Relaxed structures: amorphous Ta50Bi30Ba20 oxide

A learned potential made each cell by melting and quenching, and DFT then relaxed it at 0 K.

A cell of the glass, with its volume free (Ba7Bi11O66Ta17), relaxed in r2SCAN+rVV10:
101
Lattice="11.7171 0 0 0 11.7171 0 0 0 11.7171" pbc="T T T"
O 2.681 1.833 0.135
O 1.076 4.153 0.278
Bi 4.608 9.578 0.528
Ba 9.844 3.524 0.646
O 0.074 0.221 0.669
Ta 1.926 0.261 0.713
O 6.272 8.011 0.882
Bi 6.95 1.11 1.132
Ta 6.838 6.118 1.067
Bi 2.943 3.807 1.153
O 2.957 6.28 1.237
Ba 0.509 7.838 1.337
Ta 8.063 9.088 1.293
O 9.755 9.88 1.292
O 8.564 7.18 1.45
O 8.942 1.148 1.54
O 6.787 10.45 1.834
O 3.428 8.876 2.125
O 7.648 4.746 2.236
O 2.686 0.184 2.436
O 5.428 5.713 2.455
O 5.124 2.866 2.623
O 10.969 5.626 2.688
O 1.862 4.086 3.131
O 1.103 9.862 3.347
Ba 10.303 11.224 3.32
Bi 3.813 7.096 3.4
O 8.207 9.012 3.351
Ta 6.1 4.149 3.462
O 10.794 8.459 3.499
O 1.411 6.965 3.63
Bi 9.361 6.89 3.711
O 5.679 8.159 3.684
Ta 2.945 10.45 3.797
O 4.886 10.739 3.788
O 0.337 1.37 4.027
Ta 0.616 5.218 3.995
Ta 6.527 9.757 4.045
O 7.503 3.028 4.349
O 7.579 11.571 4.423
Ba 3.289 2.12 4.478
Ta 0.604 8.542 4.784
O 2.874 8.784 4.784
O 11.004 3.951 4.865
O 5.061 4.512 4.959
O 11.119 6.815 5.273
O 2.716 11.446 5.309
Ta 7.598 1.45 5.363
O 9.566 1.478 5.51
Ta 11.42 2.219 5.463
O 5.622 1.486 5.656
O 7.796 6.582 5.696
O 1.401 5.333 5.771
O 11.477 9.952 5.761
O 6.666 9.299 5.893
O 1.431 2.651 6.259
O 1.328 7.889 6.545
Bi 8.396 4.632 6.935
Ta 6.802 7.608 6.942
Ba 3.595 5.07 7.15
Ta 0.158 6.381 7.086
O 11.528 1.123 7.237
O 4.977 7.384 7.169
Ba 3.428 9.62 7.174
Bi 10.225 11.052 7.221
O 7.46 1.525 7.312
O 3.584 2.13 7.526
O 10.198 5.5 7.498
Ta 5.337 1.317 7.584
Ta 1.646 1.655 7.987
O 5.246 11.27 7.98
O 7.171 5.907 8.137
O 1.288 5.43 8.309
O 7.751 8.567 8.274
O 11.317 7.699 8.404
O 2.089 11.703 8.509
O 8.391 11.424 8.845
O 8.215 3.528 8.889
O 11.207 10.593 8.976
O 5.885 2.112 9.182
O 1.231 2.875 9.35
Bi 0.881 9.025 9.445
Ta 8.047 1.616 9.567
Bi 6.858 10.147 9.565
Ba 9.323 7.04 9.842
Bi 6.45 4.314 9.963
Ta 0.989 4.724 10.139
O 9.747 1.645 10.189
O 3.248 4.819 10.192
O 10.925 4.974 10.314
O 1.549 6.686 10.661
O 4.036 8.178 10.659
O 7.21 0.252 10.89
O 11.277 9.014 11.018
O 8.197 9.297 11.062
Bi 10.157 11.006 11.105
O 7.409 2.73 11.22
Ta 3.464 6.452 11.164
O 7.797 5.449 11.266
O 2.559 10.489 11.547
O 5.278 5.725 11.603

A cell of the glass, with its volume free (Ba7Bi10O67Ta18), relaxed in r2SCAN+rVV10:
102
Lattice="11.7504 0 0 0 11.7504 0 0 0 11.7504" pbc="T T T"
O 6.288 10.866 0.007
Bi 5.43 1.919 0.426
Ta 4.13 5.319 0.505
O 11.655 9.169 0.509
Ta 11.202 1.785 0.589
Ta 1.054 7.63 0.631
O 5.048 8.84 0.886
O 0.201 3.541 1.006
O 2.689 6.547 1.431
O 4.348 0.302 1.687
Ta 5.668 10.607 1.748
O 0.988 1.364 1.806
O 9.698 1.943 1.814
O 3.182 3.932 1.821
Ba 10.011 5.114 1.812
O 5.134 6.31 1.838
Bi 2.338 10.976 1.858
O 8.843 7.317 2.115
O 2.102 8.731 2.114
Ta 3.954 7.949 2.228
O 0.026 7.009 2.254
Ta 1.583 3.163 2.461
O 7.029 0.098 2.614
O 6.81 9.321 2.784
Bi 10.271 8.594 2.854
O 4.136 9.895 2.889
Ta 8.668 1.382 3.362
O 0.64 4.453 3.516
O 9.389 11.323 3.478
O 7.237 2.649 3.663
O 1.838 11.199 3.921
O 2.298 2.234 3.957
O 4.322 7.505 4.022
Bi 1.164 6.551 4.147
Ta 7.655 10.437 4.083
Ba 4.604 3.6 4.196
O 8.927 4.917 4.195
Ba 7.149 6.944 4.168
O 10.899 7.39 4.598
O 9.63 2.231 4.705
O 8.725 9.074 4.733
O 5.993 10.61 5.09
O 7.838 0.402 5.186
Ta 2.391 0.525 5.318
Ta 7.973 3.756 5.255
O 6.479 4.803 5.385
O 2.985 5.144 5.448
O 4.3 1.182 5.483
Bi 4.201 8.996 5.677
Ta 6.054 0.615 6.083
O 0.864 1.118 6.084
Ba 11.585 3.505 6.167
Ba 10.344 11.413 6.217
O 0.556 6.071 6.31
O 6.734 2.339 6.442
O 0.097 9.403 6.537
O 2.78 10.84 6.541
O 2.559 7.834 6.568
Bi 10.714 7.626 6.733
O 6.03 8.279 6.677
O 8.918 4.03 6.941
O 8.21 6.655 7.029
Ta 2.454 5.844 7.08
O 8.763 9.368 7.484
O 6.258 11.658 7.742
O 1.881 4.221 7.929
Ta 7.421 8.249 7.932
O 10.62 1.809 7.956
Bi 1.63 9.541 8.041
O 4.055 6.042 8.192
Ta 8.61 5.316 8.435
O 3.505 1.275 8.668
Ba 8.015 1.749 8.826
O 10.382 5.311 8.947
O 1.636 6.737 8.888
O 3.918 8.796 8.92
Ba 4.707 3.625 9.048
O 0.984 11.745 9.047
O 7.435 4.175 9.271
O 11.347 9.01 9.441
Ta 11.181 1.029 9.504
O 7.915 6.931 9.465
O 9.9 11.374 9.493
O 6.631 9.096 9.551
Ta 3.465 7.207 9.719
Bi 5.218 10.924 9.76
Bi 0.749 4.936 9.907
Ta 2.516 0.969 10.15
O 5.956 1.332 10.236
O 0.845 1.991 10.628
O 10.122 2.215 10.776
O 2.9 5.213 10.751
Ta 10.565 9.932 10.781
O 4.892 6.704 10.928
O 3.148 11.142 10.885
O 2.333 8.085 11.049
O 3.476 2.155 11.32
Bi 7.122 7.981 11.329
O 8.965 9.199 11.285
O 0.09 6.311 11.483
O 11.25 11.705 11.643
O 5.422 4.089 11.742

A cell of the glass, with its volume free (Ba7Bi11O66Ta17), relaxed in r2SCAN+rVV10:
101
Lattice="11.7286 0 0 0 11.7286 0 0 0 11.7286" pbc="T T T"
Ta 3.645 3.027 0.353
O 0.462 10.209 0.36
O 2.588 7.715 0.56
Ta 1.241 0.234 0.898
O 4.9 1.831 0.876
O 2.052 2.126 1.03
O 10.323 4.31 1.076
O 8.609 1.724 1.209
Ta 3.164 6.123 1.309
O 2.974 11.247 1.315
Ta 9.309 11.505 1.499
Ba 6.987 8.498 1.575
O 9.922 9.698 1.594
O 7.478 11.121 1.579
O 11.23 0.807 1.737
O 4.997 6.567 1.683
O 3.852 4.173 1.906
O 9.074 6.748 1.868
Ta 9.121 3.31 2.038
Ba 0.539 8.419 2.345
O 7.498 4.105 2.355
Ba 0.821 3.852 2.74
O 2.026 6.154 2.844
O 1.18 11.177 3
Ba 6.445 1.126 3.239
Bi 5.618 5.232 3.246
O 9.381 11.59 3.516
O 10.009 2.665 3.612
Bi 3.177 10.839 3.645
O 7.104 6.86 3.72
Ta 9.026 6.666 3.782
O 10.29 8.017 3.922
Bi 11.455 0.656 4.135
O 9.812 4.996 4.087
O 4.012 0.977 4.236
O 1.598 2.066 4.445
O 4.322 6.668 4.473
O 3.171 4.254 4.599
Bi 9.086 9.915 4.933
O 7.945 2.121 5.088
O 6.553 10.849 5.146
Ta 3.227 2.474 5.219
Ta 2.647 6.115 5.194
O 1.578 7.823 5.178
O 11.163 10.504 5.329
Ta 9.389 3.502 5.402
O 2.075 10.547 5.509
O 5.212 2.926 5.736
O 7.617 4.439 5.798
O 0.984 5.149 5.789
O 8.684 7.143 5.751
O 11.134 3.035 6.096
Ta 0.778 9.265 6.144
Ba 6.216 6.551 6.438
Ta 6.86 2.762 6.631
O 9.907 5.055 6.743
O 10.775 8.523 6.777
O 8.623 10.849 6.805
O 3.327 6.101 6.904
Ta 6.544 10.889 6.992
O 2.859 2.471 7.071
O 8.884 2.614 7.209
Ta 0.061 4.486 7.341
Ta 9.812 6.97 7.29
Bi 3.866 9.075 7.32
O 6.252 8.98 7.374
O 4.609 11.056 7.358
O 6.595 1.069 7.472
O 1.557 9.264 7.819
O 11.445 6.264 8.14
O 6.948 3.718 8.437
Bi 3.588 4.048 8.432
O 1.578 4.508 8.54
O 8.574 7.089 8.625
Bi 9.564 11.359 8.778
O 10.805 3.529 8.865
O 5.606 6.09 8.929
Ta 8.98 3.183 9.042
Bi 2.515 0.751 9.12
O 7.56 10.616 9.088
O 3.859 8.562 9.331
O 10.687 9.593 9.464
Bi 6.939 8.535 9.71
O 8.715 1.578 9.814
Ba 1.565 7.042 9.809
O 3.222 2.578 10.061
O 4.095 11.613 10.117
Ta 6.487 5.046 10.15
O 8.362 4.375 10.421
O 1.218 0.518 10.764
Ba 6.52 0.57 10.956
O 5.191 4.053 11.005
O 8.737 8.512 11.188
Bi 3.7 9.778 11.158
O 7.044 6.443 11.288
Ta 10.524 9.418 11.321
O 9.596 11.254 11.299
O 5.789 9.629 11.36
Bi 9.423 6.311 11.542
O 2.599 5.006 11.611
O 11.301 7.661 11.61

A cell of the glass, with its volume free (Ba7Bi10O67Ta18), relaxed in r2SCAN+rVV10:
102
Lattice="11.8001 0 0 0 11.8001 0 0 0 11.8001" pbc="T T T"
O 6.059 1.029 0.003
O 5.123 3.532 0.291
O 11.133 1.076 0.619
O 11.529 3.925 0.668
O 6.748 8.131 0.932
O 1.501 9.837 0.858
O 8.321 2.056 0.97
Bi 9.509 4.516 1.036
Ta 0.794 2.462 1.305
Ta 6.558 2.596 1.314
O 2.139 6.842 1.462
Ba 7.149 10.848 1.622
Ta 2.969 11.126 1.745
O 1.482 0.659 1.881
O 3.785 9.38 1.947
O 7.045 4.28 1.966
O 10.679 6.004 2.214
Ta 2.006 8.483 2.25
Bi 11.654 10.874 2.352
Bi 9.744 7.813 2.458
O 1.789 3.328 2.575
Bi 6.092 6.372 2.612
O 0.128 8.503 2.69
O 4.096 0.32 2.812
O 6.253 1.591 2.803
O 11.11 2.328 3.026
O 9.311 11.597 3.022
O 8.122 6.557 3.131
O 1.866 10.451 3.295
Ba 0.996 5.527 3.591
O 3.948 5.939 3.813
Ta 10.063 1.179 4.057
O 2.405 8.009 4.193
O 6.139 10.989 4.224
O 8.417 2.161 4.348
O 4.372 2.731 4.259
O 5.725 8.007 4.272
Ta 5.198 0.859 4.399
O 11.587 11.752 4.441
Bi 8.352 4.59 4.485
O 6.241 5.017 4.504
O 10.121 8.07 4.604
Ba 1.753 1.862 4.704
Ta 4.081 7.578 5.036
Ta 4.295 4.435 5.069
Bi 7.478 9.739 5.276
O 2.438 4.266 5.388
O 3.832 0.51 5.715
O 6.331 1.45 5.831
O 11.129 5.441 5.79
Ba 1.376 10.041 5.894
O 10.167 1.665 6.043
O 8.439 6.256 5.994
Ta 10.2 7.005 6.128
O 8.366 11.47 6.201
O 4.14 6.242 6.347
Ta 8.229 1.614 6.373
O 3.865 9.004 6.375
O 7.939 3.684 6.502
O 5.012 3.825 6.757
O 0.238 7.755 6.846
O 6.441 9.567 7.082
Bi 6.814 5.269 7.437
Bi 4.608 1.828 7.54
Ba 1.658 5.333 7.541
O 2.609 2.614 7.784
O 9.617 7.944 7.775
Ta 4.742 9.722 7.986
O 8.172 1.712 8.23
O 0.04 10.153 8.384
O 3.052 10.552 8.469
Ta 11.608 8.277 8.683
Bi 9.992 3.117 8.788
Ba 8.812 10.672 8.848
O 8.464 5.434 8.87
O 5.561 11.352 8.881
O 11.073 6.291 9.176
O 4.891 8.422 9.249
O 0.498 3.563 9.326
O 5.944 4.217 9.321
O 1.286 0.795 9.544
O 10.309 1.12 9.63
Ta 1.995 2.471 9.642
O 1.404 7.977 9.577
Ta 9.294 6.868 9.776
O 4.038 1.668 9.893
O 3.059 4.496 9.962
O 7.598 7.993 10.003
Bi 1.56 10.533 10.013
O 10.287 8.601 10.111
Ta 4.944 0.147 10.63
Ta 4.792 4.656 10.64
O 9.323 3.23 10.797
Ta 6.057 8.218 11.021
O 5.135 6.458 11.145
Ba 0.952 5.832 11.214
O 5.681 10.095 11.203
O 8.691 11.48 11.347
Ta 9.609 1.281 11.385
O 9.447 6.227 11.521
O 1.944 2.599 11.618
O 3.399 11.472 11.637

A cell of the glass, with its volume free (Ba7Bi11O66Ta17), relaxed in r2SCAN+rVV10:
101
Lattice="11.8085 0 0 0 11.8085 0 0 0 11.8085" pbc="T T T"
Ta 1.434 10.839 0.053
O 3.628 6.463 0.261
Ta 3.449 4.666 0.558
Ta 8.965 5.938 0.803
O 7.133 7.074 0.876
O 10.551 4.933 0.979
Bi 2.003 7.728 1.131
O 1.57 4.756 1.276
O 0.418 9.604 1.339
O 0.615 0.366 1.5
O 9.54 7.757 1.587
Bi 2.675 1.381 1.72
O 6.049 9.647 1.701
Ta 7.76 8.605 1.758
O 2.764 10.975 1.824
O 9.033 1.754 1.93
O 4.072 3.784 2.204
O 8.509 10.474 2.248
O 4.874 0.536 2.315
Ba 6.642 3.067 2.339
O 3.535 8.683 2.447
Ta 4.548 10.457 2.512
O 8.36 5.398 2.66
Ta 8.985 0.257 3.043
Bi 0.767 10.815 3.209
O 3.129 6.036 3.319
Ba 11.608 4.561 3.387
O 0.215 7.213 3.639
O 7.712 7.995 3.61
O 1.98 0.85 3.774
O 10.623 11.7 3.893
O 5.81 5.264 3.955
Ta 3.775 4.337 4.091
O 2.187 3.358 4.205
Bi 4.182 7.631 4.249
O 7.779 0.678 4.315
Ta 7.477 6.13 4.261
O 4.72 10.292 4.336
O 4.964 2.995 4.839
Bi 5.056 0.83 5.304
O 11.543 2.551 5.266
Ta 0.796 7.327 5.337
O 2.428 8.314 5.255
Ta 1.482 1.824 5.433
O 8.582 5.286 5.439
O 6.49 7.116 5.723
O 3.472 5.286 5.82
O 0.592 5.51 5.835
O 0.688 0.149 5.967
Bi 7.229 9.121 6.007
Bi 10.303 0.286 6.159
O 3.213 1.064 6.287
O 11.555 8.568 6.254
O 9.418 10.095 6.263
O 7.689 2.73 6.764
O 1.752 3.097 6.972
Ba 5.867 4.749 7.016
Ba 10.169 4.174 7.225
O 6.05 0.416 7.293
Ta 2.181 4.93 7.309
Ba 1.911 10.101 7.348
O 8.435 8.137 7.457
O 1.855 6.972 7.665
Ta 10.168 8.959 7.72
O 5.808 9.341 7.686
O 11.152 10.915 7.893
O 10.538 6.875 8.118
O 8.982 0.573 8.214
Ta 7.401 1.676 8.218
O 3.563 4.623 8.425
O 0.636 4.913 8.669
Ta 5.455 10.828 8.783
O 3.684 11.236 8.781
Ta 0.421 6.908 8.949
O 5.817 2.717 8.996
O 0.166 8.768 8.961
Ba 3.111 2.003 9.113
O 6.676 5.305 9.443
O 9.515 9.665 9.413
O 11.165 1.642 9.53
O 8.329 2.92 9.506
Ta 10.437 11.79 9.505
O 6.724 0.282 9.637
Ba 7.085 7.786 9.851
Ta 6.619 3.767 10.436
O 5.73 9.972 10.443
O 0.003 10.932 10.627
O 0.627 6.584 10.857
O 9.405 6.829 10.937
O 9.207 0.204 11.046
O 2.544 3.761 10.967
Bi 0.431 4.46 11.262
O 2.514 0.522 11.378
Bi 10.303 8.79 11.407
O 2.372 9.256 11.431
Bi 9.284 2.361 11.551
O 5.142 3.987 11.612
Bi 7.086 11.4 11.633
O 7.167 2.082 11.708
O 7.998 4.487 11.779
O 8.229 9.41 11.751

A cell of the glass, with its volume free (Ba7Bi10O67Ta18), relaxed in r2SCAN+rVV10:
102
Lattice="11.6626 0 0 0 11.6626 0 0 0 11.6626" pbc="T T T"
Ta 5.167 9.725 0.079
O 2.255 2.92 0.496
O 6.388 5.593 0.543
Bi 8.256 1.449 0.569
Bi 3.318 6.671 0.654
O 9.351 9.04 0.706
Bi 11.486 0.283 0.849
Ta 0.143 5.504 0.796
O 1.148 7.294 0.844
O 6.869 9.151 0.78
O 3.581 8.854 0.944
O 11.321 3.568 1.104
O 0.973 10.179 1.133
Bi 8.432 6.372 1.188
O 5.011 10.841 1.667
O 6.359 1.671 1.809
O 1.722 5.036 1.845
O 8.409 4.254 1.878
O 7.983 11.405 1.929
O 1.022 1.209 2.284
Ta 1.535 3.1 2.289
O 10.592 5.705 2.372
Ta 8.356 9.579 2.422
O 9.736 1.914 2.491
Bi 2.751 10.235 2.46
O 4.05 6.399 2.579
Ta 9.994 3.728 2.807
Ba 5.76 4.219 2.949
Ta 6.25 0.216 3.08
O 8.024 7.706 3.072
O 3.154 2.798 3.229
O 9.933 9.895 3.291
O 0.192 3.471 3.645
O 6.928 10.085 3.71
O 2.366 8.661 3.826
O 4.616 0.581 3.975
Ba 11.458 7.855 4.087
O 7.283 1.189 4.373
Ta 3.421 6.664 4.42
O 1.623 5.949 4.504
O 9.293 3.963 4.589
Ba 10.102 0.526 4.667
O 4.994 7.962 4.676
O 7.029 5.497 4.809
Ta 3.282 1.833 4.976
O 4.283 5.19 5.004
Bi 7.018 7.685 5.075
O 2.361 0.315 5.471
Bi 0.609 4.533 5.827
O 2.213 3.151 5.853
O 4.727 2.413 5.985
Bi 3.574 9.641 5.984
Ta 8.235 4.638 6.092
O 3.032 7.489 6.252
O 9.73 10.119 6.407
Bi 6.551 1.274 6.476
O 11.45 1.819 6.56
O 11.596 7.363 6.568
O 8.598 6.289 6.731
O 8.829 1.03 6.954
O 7.031 3.484 7.155
O 9.696 3.89 7.245
O 1.911 9.447 7.364
O 1.545 5.516 7.534
Ba 3.98 4.551 7.564
Ta 1.449 7.508 7.617
O 5.097 9.277 7.627
O 4.169 11.641 7.816
Ta 10.238 2.15 7.916
Ta 9.151 10.836 7.932
O 7.185 10.908 7.951
Ba 1.564 0.296 8.052
O 5.905 6.725 8.592
O 10.571 0.216 8.656
Ba 10.127 6.148 8.812
O 6.039 1.477 8.894
O 3.112 7.125 8.921
Ta 5.504 11.082 8.941
Ta 4.642 8.094 9.063
O 11.465 2.916 9.179
O 9.319 9.288 9.205
O 0.55 7.779 9.302
O 8.779 2.257 9.372
O 2.681 2.748 9.378
Ta 7.115 3.073 9.358
O 7.952 4.874 9.63
O 5.468 4.341 9.782
O 6.407 9.407 9.94
O 4.014 9.771 9.982
Ta 6.489 5.949 10.317
Ta 1.241 2.957 10.448
O 7.945 7.279 10.628
O 0.885 4.851 10.794
Ta 8.189 9.348 10.766
O 0.885 1.064 10.867
O 5.096 7.54 10.948
O 8.294 11.206 10.861
O 5.414 11.503 10.884
O 6.902 2.759 11.181
Bi 11.643 8.582 11.221
Ba 4.518 2.095 11.425
O 10.539 6.625 11.474
